Relaxed surfaces of HfTaN (P4/nmm)

Miller indices refer to the conventional cell with roughly a = 3.3 Å, c = 7.8 Å. A slab's termination, or an adsorbate's site, needn't be the most stable one. Unless it was free, the lattice is the bulk crystal's, which may come from another functional.

A (110) slab (8 Hf, 8 N and 8 Ta atoms), relaxed in r2SCAN:
24
Lattice="4.671 0 0 0 7.7404 0 0 0 22.0064" pbc="T T F"
Ta 0 3.16 7.424
Ta 2.335 4.581 7.424
N 0 1.063 7.558
N 2.335 6.677 7.558
Hf 2.335 1.11 7.678
Hf 0 6.63 7.678
N 2.335 1.022 9.827
Ta 2.335 3.239 9.801
Ta 0 4.501 9.801
N 0 6.719 9.827
Hf 0 1.221 9.906
Hf 2.335 6.519 9.906
Hf 2.335 1.221 12.101
Hf 0 6.519 12.101
N 0 1.022 12.179
Ta 0 3.239 12.205
Ta 2.335 4.501 12.205
N 2.335 6.719 12.179
Hf 0 1.11 14.328
Hf 2.335 6.63 14.328
N 2.335 1.063 14.449
N 0 6.677 14.449
Ta 2.335 3.16 14.582
Ta 0 4.581 14.582

A (110) slab with O added as an adsorbate (16 Hf, 16 N, 1 O and 16 Ta atoms), relaxed in r2SCAN with the first 24 atoms held:
49
Lattice="4.671 7.7404 0 -4.671 7.7404 0 0 0 22.0064" pbc="T T F"
Ta 0 3.16 6.174
Ta -2.335 4.581 6.174
Ta 2.335 4.581 6.174
Ta 0 10.9 6.174
N 0 1.063 6.308
N -2.335 6.677 6.308
N 2.335 6.677 6.308
N 0 8.804 6.308
Hf 0 6.63 6.428
Hf -2.335 8.851 6.428
Hf 2.335 8.851 6.428
Hf 0 14.371 6.428
Ta 0 4.501 8.551
N 0 6.719 8.577
N -2.335 8.762 8.577
N 2.335 8.762 8.577
Ta -2.335 10.98 8.551
Ta 2.335 10.98 8.551
Ta 0 12.242 8.551
N 0 14.459 8.577
Hf 0 1.221 8.656
Hf -2.335 6.519 8.656
Hf 2.335 6.519 8.656
Hf 0 8.962 8.656
Hf -2.337 8.953 10.839
Hf 2.343 8.967 10.845
N 0.002 1.028 10.94
Ta -2.346 4.509 10.94
Hf 0.008 6.499 10.852
N -2.332 6.72 10.922
N 2.337 6.727 10.925
N 0.005 8.744 10.92
Hf -0.003 14.267 10.857
Ta -0.001 3.245 10.956
Ta 2.343 4.499 10.957
Ta -0.005 10.965 10.954
Hf 0.025 1.178 13.127
Hf -2.326 6.613 13.072
Hf 2.342 6.641 13.067
Hf 0.018 8.834 13.062
N -0.007 6.647 13.194
N -2.295 8.747 13.162
N 2.342 8.818 13.203
N -0.009 14.452 13.209
Ta -2.315 10.817 13.312
Ta 2.286 10.939 13.286
Ta -0.008 12.353 13.319
Ta 0.006 4.537 13.377
O 0.512 2.876 14.409

A (110) slab with O added as an adsorbate (16 Hf, 16 N, 1 O and 16 Ta atoms), relaxed in r2SCAN with the first 24 atoms held:
49
Lattice="4.671 7.7404 0 -4.671 7.7404 0 0 0 22.0064" pbc="T T F"
Ta 0 3.16 6.174
Ta -2.335 4.581 6.174
Ta 2.335 4.581 6.174
Ta 0 10.9 6.174
N 0 1.063 6.308
N -2.335 6.677 6.308
N 2.335 6.677 6.308
N 0 8.804 6.308
Hf 0 6.63 6.428
Hf -2.335 8.851 6.428
Hf 2.335 8.851 6.428
Hf 0 14.371 6.428
Ta 0 4.501 8.551
N 0 6.719 8.577
N -2.335 8.762 8.577
N 2.335 8.762 8.577
Ta -2.335 10.98 8.551
Ta 2.335 10.98 8.551
Ta 0 12.242 8.551
N 0 14.459 8.577
Hf 0 1.221 8.656
Hf -2.335 6.519 8.656
Hf 2.335 6.519 8.656
Hf 0 8.962 8.656
Hf -2.343 8.959 10.843
Hf 2.343 8.959 10.843
N 0 1.024 10.931
Hf 0 6.509 10.853
N -2.334 6.724 10.925
N 2.334 6.724 10.925
N 0 8.751 10.924
Ta 0 10.964 10.949
Hf 0 14.261 10.858
Ta 0 3.243 10.95
Ta -2.345 4.502 10.953
Ta 2.345 4.502 10.953
Hf 0 1.17 13.127
Hf -2.336 6.635 13.072
Hf 2.336 6.635 13.072
Hf 0 8.866 13.067
N 0 6.668 13.195
N -2.329 8.779 13.184
N 2.329 8.779 13.184
N 0 14.427 13.213
Ta -2.33 10.881 13.294
Ta 2.33 10.881 13.294
Ta 0 12.329 13.321
Ta 0 4.557 13.368
O 0 2.852 14.412
